Relaxed surfaces of Ti5Al2Sn (I4/mmm)

Miller indices refer to the conventional cell with roughly a = 4.0 Å, c = 16.4 Å. A slab's termination, or an adsorbate's site, needn't be the most stable one. Unless it was free, the lattice is the bulk crystal's, which may come from another functional.

A (114) slab (10 Al, 5 Sn and 25 Ti atoms), relaxed in PBEsol:
40
Lattice="5.6839 0 0 2.842 9.9922 0 0 0 24.1535" pbc="T T F"
Sn 2.842 5.146 7.116
Al 2.842 0.1 7.372
Al 5.684 0.07 7.352
Ti 1.398 2.571 7.506
Ti 4.286 2.571 7.506
Ti 5.684 5.112 7.51
Ti 4.285 7.662 7.531
Ti 7.083 7.662 7.531
Ti 1.407 0.96 9.698
Ti 4.277 0.96 9.698
Ti 2.842 3.526 9.668
Al 2.842 8.518 9.731
Al 5.684 8.507 9.731
Sn 5.684 3.525 9.792
Ti 4.275 6.073 9.76
Ti 7.093 6.073 9.76
Ti 4.269 9.333 12.02
Ti 7.099 9.333 12.02
Sn 2.842 1.909 12.077
Ti 5.684 1.909 12.077
Ti 1.427 4.477 12.133
Ti 4.257 4.477 12.133
Al 2.842 6.895 12.062
Al 5.684 6.916 12.092
Sn 5.684 0.293 14.362
Al 2.842 5.304 14.422
Al 5.684 5.293 14.422
Ti 4.251 7.737 14.394
Ti 7.117 7.737 14.394
Ti 2.842 0.293 14.486
Ti 1.407 2.858 14.456
Ti 4.277 2.858 14.456
Ti 1.398 1.247 16.647
Ti 4.286 1.247 16.647
Ti 4.241 6.148 16.623
Ti 7.127 6.148 16.623
Ti 2.842 8.699 16.644
Al 2.842 3.718 16.782
Al 5.684 3.749 16.802
Sn 5.684 8.665 17.038

A (100) slab (12 Al, 6 Sn and 30 Ti atoms), relaxed in PBEsol:
48
Lattice="4.0192 0 0 0 16.4362 0 0 0 24.7479" pbc="T T F"
Sn 2.01 0 7.232
Al 2.01 4.157 7.376
Ti 0 6.171 7.419
Ti 0 10.265 7.419
Al 2.01 12.279 7.376
Ti 0 2.06 7.461
Ti 2.01 8.218 7.485
Ti 0 14.376 7.461
Ti 0 0 9.337
Al 0 4.137 9.316
Al 0 12.299 9.316
Ti 2.01 2.162 9.356
Ti 2.01 6.126 9.382
Sn 0 8.218 9.425
Ti 2.01 10.311 9.382
Ti 2.01 14.274 9.356
Sn 2.01 0 11.328
Ti 0 2.175 11.338
Ti 0 14.261 11.338
Al 2.01 4.146 11.356
Ti 0 6.061 11.411
Ti 2.01 8.218 11.438
Ti 0 10.376 11.411
Al 2.01 12.29 11.356
Ti 0 0 13.31
Ti 2.01 2.158 13.337
Ti 2.01 14.279 13.337
Al 0 4.072 13.392
Ti 2.01 6.043 13.41
Sn 0 8.218 13.42
Ti 2.01 10.393 13.41
Al 0 12.364 13.392
Sn 2.01 0 15.323
Ti 0 2.093 15.365
Al 2.01 4.081 15.432
Ti 0 6.056 15.392
Ti 2.01 8.218 15.411
Ti 0 10.38 15.392
Al 2.01 12.355 15.432
Ti 0 14.344 15.365
Ti 0 0 17.263
Ti 2.01 2.047 17.329
Ti 2.01 6.158 17.287
Ti 2.01 10.278 17.287
Ti 2.01 14.389 17.329
Al 0 4.061 17.371
Al 0 12.375 17.371
Sn 0 8.218 17.516

A (001) slab (4 Al, 2 Sn and 10 Ti atoms), relaxed in PBEsol with the first 8 atoms held:
16
Lattice="4.0192 0 0 0 4.0192 0 0 0 28.9903" pbc="T T F"
Ti 2.01 0 11.276
Ti 0 2.01 11.276
Sn 0 0 13.422
Ti 2.01 2.01 13.422
Ti 2.01 0 15.568
Ti 0 2.01 15.568
Al 0 0 17.549
Al 2.01 2.01 17.514
Ti 2.01 0 7.404
Ti 0 2.01 7.404
Al 0 0 9.278
Al 2.01 2.01 9.298
Ti 2.01 0 19.516
Ti 0 2.01 19.516
Ti 0 0 21.531
Sn 2.01 2.01 21.67

A (1 1 12) slab (18 Al, 9 Sn and 45 Ti atoms), relaxed in PBEsol with the first 32 atoms held:
72
Lattice="5.6839 0 0 2.842 18.9289 0 0 0 28.1902" pbc="T T F"
Ti 1.421 1.356 12.121
Ti 4.263 1.356 12.121
Sn 2.842 6.128 12.203
Ti 5.684 6.128 12.203
Al 2.842 15.585 12.187
Al 5.684 15.6 12.219
Ti 4.263 10.9 12.285
Ti 7.105 10.9 12.285
Ti 2.842 3.568 13.437
Sn 5.684 3.568 13.437
Al 5.684 13.025 13.421
Ti 4.263 17.725 13.355
Ti 7.105 17.725 13.355
Ti 1.421 8.34 13.519
Ti 4.263 8.34 13.519
Al 2.842 13.04 13.453
Ti 4.263 15.165 14.588
Ti 7.105 15.165 14.588
Sn 2.842 1.008 14.671
Ti 5.684 1.008 14.671
Al 2.842 10.465 14.655
Al 5.684 10.48 14.687
Ti 1.421 5.78 14.753
Ti 4.263 5.78 14.753
Ti 4.263 12.605 15.822
Ti 7.105 12.605 15.822
Al 2.842 7.92 15.921
Al 5.684 7.904 15.889
Sn 2.842 17.377 15.905
Ti 5.684 17.377 15.905
Ti 1.421 3.22 15.987
Ti 4.263 3.22 15.987
Ti 1.436 2.163 7.545
Ti 4.248 2.163 7.545
Al 2.842 4.323 8.447
Al 5.684 4.321 8.473
Ti 4.264 18.598 8.684
Ti 7.103 18.598 8.684
Al 2.842 1.773 9.792
Al 5.684 1.767 9.769
Ti 1.43 6.436 9.79
Ti 4.254 6.436 9.79
Ti 4.263 16.052 9.895
Ti 7.105 16.052 9.895
Sn 5.684 8.854 10.742
Ti 1.428 3.928 10.902
Ti 4.256 3.928 10.902
Ti 2.842 8.668 11.043
Al 2.842 18.142 10.986
Al 5.684 18.136 10.968
Ti 4.26 13.511 11.106
Ti 7.108 13.511 11.106
Ti 2.842 14.716 17.033
Ti 1.442 0.741 17.119
Ti 4.242 0.741 17.119
Al 2.842 5.335 17.136
Al 5.684 5.355 17.123
Ti 4.26 10.048 17.068
Ti 7.108 10.048 17.068
Sn 5.684 14.825 17.153
Ti 5.684 12.215 18.237
Ti 1.412 7.486 18.294
Ti 4.272 7.486 18.294
Al 5.684 2.779 18.421
Sn 2.842 12.244 18.398
Al 2.842 2.808 18.451
Ti 1.358 4.961 19.453
Ti 4.326 4.961 19.453
Ti 2.842 9.625 19.497
Sn 5.684 9.74 19.625
Ti 5.684 7.195 20.645
Sn 2.842 7.01 20.868

A (116) slab (24 Al, 12 Sn and 60 Ti atoms), relaxed in PBEsol:
96
Lattice="5.6839 0 0 0 23.6836 0 0 0 26.5338" pbc="T T F"
Sn 0 5.885 7.268
Ti 2.842 5.807 7.493
Ti 1.483 8.249 8.033
Ti 4.201 8.249 8.033
Ti 1.401 20.002 8.11
Ti 4.282 20.002 8.11
Al 0 10.608 8.287
Al 2.842 10.654 8.31
Al 0 22.332 8.273
Al 2.842 22.347 8.305
Ti 1.376 1.049 8.876
Ti 4.308 1.049 8.876
Ti 1.405 13.024 8.904
Ti 4.279 13.024 8.904
Sn 2.842 15.617 9.008
Sn 2.842 3.604 9.167
Ti 0 3.663 9.246
Ti 0 15.49 9.361
Ti 1.443 6.154 9.881
Ti 4.241 6.154 9.881
Ti 1.412 18.017 9.962
Ti 4.272 18.017 9.962
Al 0 8.575 10.351
Al 2.842 8.564 10.368
Al 0 20.385 10.383
Al 2.842 20.366 10.353
Ti 1.407 22.768 10.74
Ti 4.277 22.768 10.74
Ti 1.406 10.973 10.756
Ti 4.278 10.973 10.756
Ti 2.842 1.591 11.217
Ti 2.842 13.485 11.23
Sn 0 1.618 11.291
Sn 0 13.464 11.323
Ti 1.414 15.957 11.743
Ti 4.27 15.957 11.743
Ti 1.416 4.112 11.79
Ti 4.268 4.112 11.79
Al 0 6.502 12.293
Al 2.842 6.519 12.327
Al 0 18.335 12.329
Al 2.842 18.346 12.342
Ti 1.425 8.906 12.749
Ti 4.259 8.906 12.749
Ti 1.432 20.731 12.743
Ti 4.252 20.731 12.743
Ti 0 11.419 13.273
Sn 2.842 11.414 13.27
Ti 0 23.236 13.261
Sn 2.842 23.241 13.264
Ti 1.425 2.065 13.785
Ti 4.259 2.065 13.785
Ti 1.432 13.924 13.791
Ti 4.252 13.924 13.791
Al 0 4.47 14.241
Al 2.842 4.452 14.207
Al 0 16.32 14.204
Al 2.842 16.309 14.191
Ti 1.416 6.859 14.744
Ti 4.268 6.859 14.744
Ti 1.414 18.698 14.791
Ti 4.27 18.698 14.791
Sn 0 9.353 15.243
Sn 0 21.191 15.211
Ti 2.842 9.381 15.316
Ti 2.842 21.17 15.304
Ti 1.406 -0.002 15.778
Ti 4.278 -0.002 15.778
Ti 1.407 11.887 15.794
Ti 4.277 11.887 15.794
Al 0 2.397 16.183
Al 2.842 2.407 16.166
Al 0 14.27 16.151
Al 2.842 14.289 16.181
Ti 1.412 16.638 16.572
Ti 4.272 16.638 16.572
Ti 1.443 4.817 16.653
Ti 4.241 4.817 16.653
Ti 0 19.165 17.172
Ti 0 7.308 17.288
Sn 2.842 7.367 17.367
Sn 2.842 19.038 17.526
Ti 1.405 21.631 17.63
Ti 4.279 21.631 17.63
Ti 1.376 9.923 17.658
Ti 4.308 9.923 17.658
Al 2.842 0.317 18.224
Al 0 0.364 18.247
Al 2.842 12.308 18.229
Al 0 12.323 18.261
Ti 1.401 14.653 18.424
Ti 4.282 14.653 18.424
Ti 1.483 2.723 18.5
Ti 4.201 2.723 18.5
Ti 2.842 5.164 19.041
Sn 0 5.087 19.265

A (116) slab (12 Al, 6 Sn and 30 Ti atoms), relaxed in PBEsol with the first 20 atoms held:
48
Lattice="5.6839 0 0 0 11.8418 0 0 0 25.9749" pbc="T T F"
Ti 1.421 10.94 10.736
Ti 4.263 10.94 10.736
Sn 0 1.611 11.295
Ti 2.842 1.611 11.295
Ti 1.421 4.123 11.853
Ti 4.263 4.123 11.853
Al 0 6.497 12.268
Al 2.842 6.521 12.294
Ti 1.421 8.894 12.708
Ti 4.263 8.894 12.708
Ti 0 11.407 13.267
Sn 2.842 11.407 13.267
Ti 1.421 2.077 13.826
Ti 4.263 2.077 13.826
Al 2.842 4.45 14.24
Al 0 4.475 14.266
Ti 1.421 6.848 14.68
Ti 4.263 6.848 14.68
Sn 0 9.36 15.239
Ti 2.842 9.36 15.239
Sn 0 5.825 7.253
Ti 2.842 5.761 7.499
Ti 1.483 8.194 7.996
Ti 4.201 8.194 7.996
Al 0 10.547 8.265
Al 2.842 10.589 8.284
Ti 1.395 1.082 8.891
Ti 4.289 1.082 8.891
Sn 2.842 3.604 9.227
Ti 0 3.682 9.281
Ti 1.437 6.135 9.872
Ti 4.247 6.135 9.872
Al 2.842 8.539 10.328
Al 0 8.551 10.312
Ti 1.413 0.026 15.797
Ti 4.271 0.026 15.797
Al 0 2.413 16.189
Al 2.842 2.433 16.211
Ti 1.411 4.797 16.606
Ti 4.273 4.797 16.606
Ti 0 7.314 17.136
Sn 2.842 7.225 17.46
Ti 1.414 9.822 17.626
Ti 4.27 9.822 17.626
Al 2.842 0.382 18.247
Al 0 0.401 18.262
Ti 1.407 2.729 18.46
Ti 4.277 2.729 18.46

A (215) slab (28 Al, 14 Sn and 70 Ti atoms), relaxed in PBEsol:
112
Lattice="10.3885 0 0 -2.6138 16.2057 0 0 0 25.7394" pbc="T T F"
Sn 3.86 3.082 7.364
Ti 1.15 2.39 7.826
Ti 4.997 10.524 7.845
Al 8.804 1.789 7.882
Al 2.312 9.91 7.892
Ti 6.034 1.169 8.071
Ti 3.162 0.52 8.208
Ti -0.452 9.268 8.154
Ti 7.031 8.637 8.273
Ti 4.205 8.009 8.434
Al 1.463 7.272 8.473
Al 5.34 15.357 8.476
Ti -2.342 16.084 8.46
Sn -0.306 14.005 8.634
Sn 6.219 5.943 8.654
Ti 9.073 6.728 8.747
Ti 2.575 14.79 8.785
Ti 3.366 5.309 9.121
Ti 7.231 13.425 9.178
Al 0.619 4.664 9.292
Al 4.498 12.765 9.293
Ti 8.298 4.005 9.539
Ti 1.77 12.094 9.54
Ti 5.508 3.359 9.669
Ti -1.038 11.452 9.761
Ti 6.497 10.847 10.008
Ti 2.582 2.754 10.054
Al -0.125 2.05 10.176
Al 3.765 10.154 10.177
Ti 7.53 1.354 10.32
Ti 1.015 9.47 10.332
Sn 4.674 0.783 10.528
Sn 8.554 8.873 10.56
Ti 1.841 0.117 10.698
Ti 5.724 8.215 10.705
Al 2.965 7.523 10.873
Al 6.853 15.622 10.892
Ti 0.216 6.84 11.027
Ti 4.109 14.952 11.037
Ti 7.766 6.225 11.188
Ti 1.275 14.33 11.184
Ti 4.931 5.574 11.462
Ti -1.572 13.677 11.463
Al 2.198 4.928 11.68
Al 6.095 13.021 11.688
Ti -0.522 4.219 11.89
Ti 3.373 12.333 11.89
Sn 7.025 3.626 12.101
Sn 0.528 11.736 12.118
Ti 4.17 3.003 12.341
Ti 8.063 11.107 12.353
Al 1.408 2.324 12.534
Al 5.302 10.427 12.527
Ti 9.074 1.622 12.669
Ti 2.579 9.737 12.651
Ti 6.22 1.003 12.87
Ti -0.281 9.106 12.87
Ti 3.365 0.384 13.07
Ti 7.247 8.475 13.088
Al 4.523 7.785 13.212
Al -1.97 15.888 13.205
Ti 1.763 7.105 13.387
Ti 5.656 15.209 13.399
Sn 9.298 6.476 13.621
Sn 2.801 14.586 13.639
Ti 6.453 5.879 13.85
Ti -0.041 13.993 13.849
Al 3.731 5.191 14.051
Al 7.628 13.284 14.059
Ti 1.01 4.535 14.277
Ti 4.894 12.638 14.277
Ti 8.551 3.882 14.556
Ti 2.06 11.987 14.552
Ti 5.717 3.26 14.702
Ti -0.778 11.372 14.712
Al 2.973 2.59 14.848
Al 6.861 10.689 14.866
Ti 0.21 1.89 15.042
Ti 4.102 9.997 15.034
Sn 7.766 1.223 15.211
Sn 1.271 9.339 15.18
Ti 4.909 0.652 15.42
Ti 8.811 8.743 15.407
Al 6.06 8.058 15.562
Al -0.438 16.162 15.563
Ti 3.329 7.365 15.732
Ti 7.244 15.458 15.685
Ti 0.476 6.76 15.978
Ti 4.317 14.853 16.07
Ti 8.056 6.119 16.2
Ti 1.528 14.208 16.201
Al 5.328 5.447 16.446
Al -1.182 13.548 16.448
Ti 2.595 4.787 16.561
Ti 6.46 12.903 16.619
Ti 7.251 3.422 16.954
Ti 0.752 11.484 16.992
Sn -0.257 4.207 17.105
Sn 3.606 12.269 17.086
Ti 1.78 2.128 17.279
Al 4.486 2.855 17.264
Ti 5.62 10.203 17.306
Al 8.363 10.94 17.267
Ti 9.278 1.486 17.532
Ti 2.794 9.575 17.466
Ti -0.111 8.944 17.585
Ti 6.406 0.837 17.668
Al 7.514 8.302 17.847
Al 3.635 0.217 17.858
Ti 4.829 7.688 17.894
Ti -1.713 15.822 17.913
Sn 5.965 15.13 18.376

A (1 1 10) slab (16 Al, 8 Sn and 40 Ti atoms), relaxed in PBEsol with the first 28 atoms held:
64
Lattice="5.6839 0 0 0 16.4152 0 0 0 27.7819" pbc="T T F"
Ti 1.421 11.339 11.618
Ti 4.263 11.339 11.618
Ti 0 6.575 11.895
Sn 2.842 6.575 11.895
Ti 1.421 1.81 12.172
Ti 4.263 1.81 12.172
Al 0 13.543 12.591
Al 2.842 13.561 12.622
Ti 1.421 8.879 13.041
Ti 4.263 8.879 13.041
Sn 0 4.114 13.318
Ti 2.842 4.114 13.318
Ti 1.421 15.765 13.594
Ti 4.263 15.765 13.594
Al 0 11.101 14.045
Al 2.842 11.083 14.014
Ti 1.421 6.419 14.464
Ti 4.263 6.419 14.464
Ti 0 1.654 14.741
Sn 2.842 1.654 14.741
Ti 1.421 13.305 15.017
Ti 4.263 13.305 15.017
Al 0 8.623 15.437
Al 2.842 8.641 15.467
Ti 1.421 3.959 15.887
Ti 4.263 3.959 15.887
Sn 0 15.609 16.163
Ti 2.842 15.609 16.163
Ti 1.434 2.272 7.548
Ti 4.25 2.272 7.548
Al 0 4.496 8.312
Al 2.842 4.492 8.288
Ti 1.422 16.29 8.872
Ti 4.262 16.29 8.872
Ti 1.431 6.703 9.465
Ti 4.253 6.703 9.465
Al 0 2.046 9.796
Al 2.842 2.054 9.817
Sn 0 9.183 10.233
Ti 1.424 13.852 10.246
Ti 4.26 13.852 10.246
Ti 2.842 9.02 10.55
Ti 1.428 4.284 10.764
Ti 4.256 4.284 10.764
Al 0 16.003 11.201
Al 2.842 15.997 11.182
Ti 1.422 10.857 16.456
Ti 4.262 10.857 16.456
Al 0 6.172 16.859
Al 2.842 6.153 16.873
Ti 1.444 1.57 17.202
Ti 4.24 1.57 17.202
Ti 0 13.057 17.484
Sn 2.842 13.154 17.613
Ti 1.413 8.382 17.867
Ti 4.271 8.382 17.867
Al 0 3.7 18.345
Al 2.842 3.733 18.375
Ti 2.842 10.618 18.904
Sn 0 10.717 19.036
Ti 1.358 5.953 19.211
Ti 4.326 5.953 19.211
Ti 0 8.259 20.24
Sn 2.842 8.103 20.469

A (112) slab (16 Al, 8 Sn and 40 Ti atoms), relaxed in PBEsol:
64
Lattice="5.6839 0 0 0 17.3913 0 0 0 25.4552" pbc="T T F"
Al 0 3.791 7.522
Al 2.842 3.851 7.523
Ti 1.446 1.575 8.214
Ti 4.238 1.575 8.214
Ti 1.458 10.097 8.238
Ti 4.226 10.097 8.238
Sn 0 7.642 8.428
Sn 0 16.426 8.394
Ti 2.842 7.693 8.728
Ti 2.842 16.441 8.844
Ti 1.406 5.267 9.405
Ti 4.278 5.267 9.405
Ti 1.448 14.048 9.449
Ti 4.236 14.048 9.449
Al 2.842 11.645 10.004
Al 0 11.659 9.991
Al 0 2.944 10.13
Al 2.842 2.93 10.135
Ti 1.429 9.257 10.694
Ti 4.255 9.257 10.694
Ti 1.438 0.567 10.767
Ti 4.246 0.567 10.767
Ti 0 15.521 11.247
Ti 0 6.8 11.327
Sn 2.842 6.801 11.39
Sn 2.842 15.512 11.485
Ti 1.428 13.036 12.003
Ti 4.256 13.036 12.003
Ti 1.424 4.354 12.104
Ti 4.26 4.354 12.104
Al 0 10.712 12.667
Al 2.842 10.741 12.695
Al 0 2.006 12.76
Al 2.842 2.035 12.788
Ti 1.418 8.393 13.351
Ti 4.266 8.393 13.351
Ti 1.414 17.102 13.453
Ti 4.27 17.102 13.453
Sn 0 14.626 13.97
Sn 0 5.946 14.065
Ti 2.842 5.947 14.128
Ti 2.842 14.618 14.208
Ti 1.404 12.18 14.688
Ti 4.28 12.18 14.688
Ti 1.413 3.49 14.762
Ti 4.271 3.49 14.762
Al 0 9.817 15.32
Al 2.842 9.803 15.325
Al 0 1.102 15.451
Al 2.842 1.088 15.465
Ti 1.394 16.091 16.007
Ti 4.29 16.091 16.007
Ti 1.436 7.481 16.05
Ti 4.248 7.481 16.05
Ti 0 13.698 16.611
Ti 0 5.054 16.727
Sn 2.842 5.105 17.027
Sn 2.842 13.712 17.061
Ti 1.384 2.65 17.217
Ti 4.3 2.65 17.217
Ti 1.396 11.172 17.241
Ti 4.288 11.172 17.241
Al 0 8.896 17.932
Al 2.842 8.956 17.934

A (118) slab (14 Al, 7 Sn and 35 Ti atoms), relaxed in PBEsol with the first 24 atoms held:
56
Lattice="5.6839 0 0 2.842 14.0273 0 0 0 27.1135" pbc="T T F"
Ti 4.263 9.524 11.438
Ti 7.105 9.524 11.438
Ti 1.421 2.617 11.587
Ti 4.263 2.617 11.587
Al 5.684 4.909 12.331
Ti 2.842 11.933 12.345
Sn 5.684 11.933 12.345
Al 2.842 4.929 12.359
Ti 4.263 7.221 13.103
Ti 7.105 7.221 13.103
Ti 1.421 0.314 13.252
Ti 4.263 0.314 13.252
Al 2.842 2.605 13.996
Al 5.684 2.626 14.024
Sn 2.842 9.629 14.01
Ti 5.684 9.629 14.01
Ti 1.421 4.917 14.768
Ti 4.263 4.917 14.768
Ti 4.263 12.038 14.917
Ti 7.105 12.038 14.917
Al 2.842 0.323 15.689
Al 5.684 0.302 15.661
Ti 2.842 7.326 15.675
Sn 5.684 7.326 15.675
Sn 5.684 4.979 7.283
Ti 2.842 4.82 7.554
Ti 1.483 7.229 8.337
Ti 4.201 7.229 8.337
Al 5.684 9.516 8.943
Sn 2.842 2.495 9
Al 2.842 9.547 8.971
Ti 5.684 2.684 9.067
Ti 1.427 4.931 9.919
Ti 4.257 4.931 9.919
Ti 4.284 11.777 9.893
Ti 7.084 11.777 9.893
Sn 5.684 0.223 10.569
Ti 2.842 0.238 10.707
Al 2.842 7.228 10.698
Al 5.684 7.249 10.681
Ti 1.406 2.608 16.391
Ti 4.278 2.608 16.391
Ti 4.27 9.717 16.569
Ti 7.097 9.717 16.569
Ti 5.684 5.029 17.261
Al 2.842 12.04 17.308
Al 5.684 12.031 17.288
Sn 2.842 4.887 17.579
Ti 1.418 0.255 18.031
Ti 4.266 0.255 18.031
Ti 4.271 7.44 18.103
Ti 7.097 7.44 18.103
Al 2.842 9.751 19.026
Al 5.684 9.757 19.049
Ti 4.275 12.038 19.569
Ti 7.093 12.038 19.569

A (219) slab (18 Al, 9 Sn and 45 Ti atoms), relaxed in PBEsol with the first 27 atoms held:
72
Lattice="8.9871 0 0 -2.6961 11.5308 0 0 0 26.0051" pbc="T T F"
Al 0 9.22 10.885
Ti -0.899 6.573 10.969
Ti 7.19 3.782 11.193
Ti 6.291 0.992 11.417
Al 2.696 9.876 11.501
Ti 1.797 7.203 11.609
Sn 0.899 4.413 11.834
Ti 0 1.623 12.058
Ti 4.494 7.834 12.25
Al 5.392 10.481 12.166
Ti 3.595 5.043 12.474
Ti 2.696 2.253 12.698
Al -0.899 11.136 12.782
Ti -1.797 8.464 12.89
Sn 6.291 5.674 13.115
Ti 5.392 2.883 13.339
Al 4.494 0.211 13.447
Ti 0.899 9.094 13.531
Ti 0 6.304 13.755
Ti 8.088 3.514 13.979
Al 7.19 0.866 14.063
Ti 3.595 9.725 14.171
Sn 2.696 6.934 14.396
Ti 1.797 4.144 14.62
Al 0.899 1.472 14.728
Ti 6.291 10.355 14.812
Ti 5.392 7.565 15.036
Ti -2.64 11.429 7.585
Al 4.517 6.101 7.733
Ti 5.364 8.823 7.691
Sn 2.768 0.541 7.824
Ti 3.571 3.418 7.994
Al 7.171 6.742 8.272
Ti -0.962 9.398 8.297
Ti 6.192 4.091 8.571
Ti 5.322 1.282 8.713
Al 0.894 7.402 8.876
Ti 1.856 10.049 8.892
Ti 0 4.704 9.135
Sn 8.07 1.931 9.173
Ti 4.518 10.645 9.524
Al 3.576 7.986 9.56
Ti 1.82 2.498 9.845
Ti 2.714 5.304 9.752
Ti -1.807 11.274 10.124
Al 6.286 8.61 10.241
Ti 5.364 5.947 10.364
Sn 4.478 3.136 10.622
Ti 3.608 0.361 10.759
Ti 4.48 4.786 15.265
Al 3.583 2.118 15.352
Ti -0.009 10.976 15.439
Sn -0.892 8.203 15.604
Ti 7.199 5.392 15.87
Al 6.282 2.726 15.994
Ti 5.396 0.087 16.099
Ti 1.772 8.821 16.342
Ti 0.892 6.048 16.47
Ti 8.102 0.729 16.649
Al 0.032 3.367 16.669
Ti 3.606 6.7 17.1
Sn 4.462 9.52 17.166
Ti 1.782 1.307 17.323
Al 2.7 3.977 17.359
Ti -1.725 10.03 17.527
Ti 6.356 7.292 17.646
Ti 4.491 1.973 17.908
Al 5.41 4.593 17.962
Ti 0.028 7.927 18.23
Sn 0.902 10.798 18.293
Ti 7.235 2.549 18.482
Al -0.941 5.223 18.504
